Relaxed crystal structures

Ca5Cu2Cd (I4/mcm), relaxed in r2SCAN:
{"group": "I4/mcm", "cell": {"a": 7.893, "c": 14.728}, "sites": [["Ca", "4c", 0, 0, 0], ["Ca", "16l", 0.1698, 0.6698, 0.1394], ["Cu", "8h", 0.3895, 0.8895, 0], ["Cd", "4a", 0, 0, 0.25]]}

Ca4Cu3Zn5 (Pm), relaxed in r2SCAN:
{"group": "Pm", "cell": {"a": 7.221, "b": 4.461, "c": 7.329, "beta": 89.59}, "sites": [["Ca", "1a", 0.25, 0, 0.545], ["Ca", "1a", 0.7465, 0, 0.4332], ["Ca", "1b", 0.734, 0.5, 0.046], ["Ca", "1b", 0.2389, 0.5, 0.9393], ["Cu", "1a", 0.0565, 0, 0.1523], ["Zn", "1a", 0.4202, 0, 0.1568], ["Cu", "1a", 0.5578, 0, 0.8281], ["Zn", "1a", 0.9228, 0, 0.8308], ["Zn", "1b", 0.5583, 0.5, 0.6546], ["Zn", "1b", 0.9289, 0.5, 0.654], ["Zn", "1b", 0.0648, 0.5, 0.3203], ["Cu", "1b", 0.4262, 0.5, 0.3294]]}

Ca4Cu3Be5 (P-6m2), relaxed in r2SCAN:
{"group": "P-6m2", "cell": {"a": 5.29, "c": 8.141}, "sites": [["Ca", "2h", "1/3", "2/3", 0.1994], ["Ca", "2i", "2/3", "1/3", 0.3052], ["Be", "2g", 0, 0, 0.2635], ["Cu", "3j", 0.8443, 0.1557, 0], ["Be", "3k", 0.1399, 0.8601, 0.5]]}

Ca3Cu4Si (Cmcm), relaxed in r2SCAN:
{"group": "Cmcm", "cell": {"a": 4.42, "b": 10.138, "c": 14.003}, "sites": [["Ca", "8f", 0, 0.4061, 0.1074], ["Ca", "4c", 0, 0.1171, 0.25], ["Cu", "8f", 0, 0.7053, 0.098], ["Cu", "8f", 0, 0.1169, 0.0335], ["Si", "4c", 0, 0.8144, 0.25]]}

Ca3Cu3ZnGa (Cmc21), relaxed in r2SCAN:
{"group": "Cmc2_1", "cell": {"a": 4.415, "b": 10.399, "c": 14.325}, "sites": [["Ca", "4a", 0, 0.4056, 0.11], ["Ca", "4a", 0, 0.4103, 0.3968], ["Ca", "4a", 0, 0.1147, 0.2535], ["Ga", "4a", 0, 0.701, 0.0956], ["Zn", "4a", 0, 0.7086, 0.4102], ["Cu", "4a", 0, 0.1125, 0.0409], ["Cu", "4a", 0, 0.1177, 0.4694], ["Cu", "4a", 0, 0.8099, 0.2518]]}

Ca3Cu3ZnGa (Cmc21), relaxed in PBE:
{"group": "Cmc2_1", "cell": {"a": 4.399, "b": 10.63, "c": 14.449}, "sites": [["Ca", "4a", 0, 0.409, 0.11], ["Ca", "4a", 0, 0.412, 0.3957], ["Ca", "4a", 0, 0.12, 0.2533], ["Ga", "4a", 0, 0.7039, 0.0947], ["Zn", "4a", 0, 0.7093, 0.4094], ["Cu", "4a", 0, 0.1101, 0.0414], ["Cu", "4a", 0, 0.1142, 0.4678], ["Cu", "4a", 0, 0.8176, 0.2511]]}

Ca3Cu3ZnAl (Cmc21), relaxed in r2SCAN:
{"group": "Cmc2_1", "cell": {"a": 4.307, "b": 10.833, "c": 14.265}, "sites": [["Ca", "4a", 0, 0.4156, 0.112], ["Ca", "4a", 0, 0.4178, 0.3926], ["Ca", "4a", 0, 0.1266, 0.2547], ["Al", "4a", 0, 0.7093, 0.0893], ["Zn", "4a", 0, 0.7145, 0.4152], ["Cu", "4a", 0, 0.1078, 0.0404], ["Cu", "4a", 0, 0.1125, 0.4695], ["Cu", "4a", 0, 0.8157, 0.2508]]}

Ca3Cu3ZnAl (Cmc21), relaxed in r2SCAN:
{"group": "Cmc2_1", "cell": {"a": 4.513, "b": 10.09, "c": 14.601}, "sites": [["Ca", "4a", 0, 0.4062, 0.11], ["Ca", "4a", 0, 0.4076, 0.3958], ["Ca", "4a", 0, 0.1076, 0.2604], ["Cu", "4a", 0, 0.7004, 0.0953], ["Cu", "4a", 0, 0.7085, 0.4105], ["Al", "4a", 0, 0.118, 0.0402], ["Cu", "4a", 0, 0.1183, 0.4709], ["Zn", "4a", 0, 0.8002, 0.252]]}

Li3Ca4Mg5 (P-6m2), relaxed in r2SCAN:
{"group": "P-6m2", "cell": {"a": 6.194, "c": 10.205}, "sites": [["Ca", "2h", "1/3", "2/3", 0.1934], ["Ca", "2i", "2/3", "1/3", 0.3158], ["Mg", "2g", 0, 0, 0.2478], ["Li", "3j", 0.8341, 0.1659, 0], ["Mg", "3k", 0.1677, 0.8323, 0.5]]}

Li3Ca4Zn5 (Pm), relaxed in r2SCAN:
{"group": "Pm", "cell": {"a": 7.602, "b": 4.643, "c": 7.63, "beta": 89.93}, "sites": [["Ca", "1a", 0.25, 0, 0.553], ["Ca", "1a", 0.7143, 0, 0.4452], ["Ca", "1b", 0.7112, 0.5, 0.044], ["Ca", "1b", 0.2508, 0.5, 0.932], ["Li", "1a", 0.0652, 0, 0.1506], ["Zn", "1a", 0.4254, 0, 0.1614], ["Zn", "1a", 0.5304, 0, 0.8351], ["Li", "1a", 0.8954, 0, 0.8185], ["Zn", "1b", 0.5551, 0.5, 0.6607], ["Zn", "1b", 0.9131, 0.5, 0.6595], ["Li", "1b", 0.0542, 0.5, 0.3456], ["Zn", "1b", 0.4236, 0.5, 0.3299]]}

Li3Ca4Zn5 (P-6m2), relaxed in r2SCAN:
{"group": "P-6m2", "cell": {"a": 5.664, "c": 9.349}, "sites": [["Ca", "2h", "1/3", "2/3", 0.2121], ["Ca", "2i", "2/3", "1/3", 0.3232], ["Zn", "2g", 0, 0, 0.2666], ["Li", "3j", 0.8412, 0.1588, 0], ["Zn", "3k", 0.1648, 0.8352, 0.5]]}

Li3Ca4Zn5 (P-6m2), relaxed in PBE:
{"group": "P-6m2", "cell": {"a": 5.711, "c": 9.365}, "sites": [["Ca", "2h", "1/3", "2/3", 0.2086], ["Ca", "2i", "2/3", "1/3", 0.3219], ["Zn", "2g", 0, 0, 0.26], ["Li", "3j", 0.8403, 0.1597, 0], ["Zn", "3k", 0.1657, 0.8343, 0.5]]}
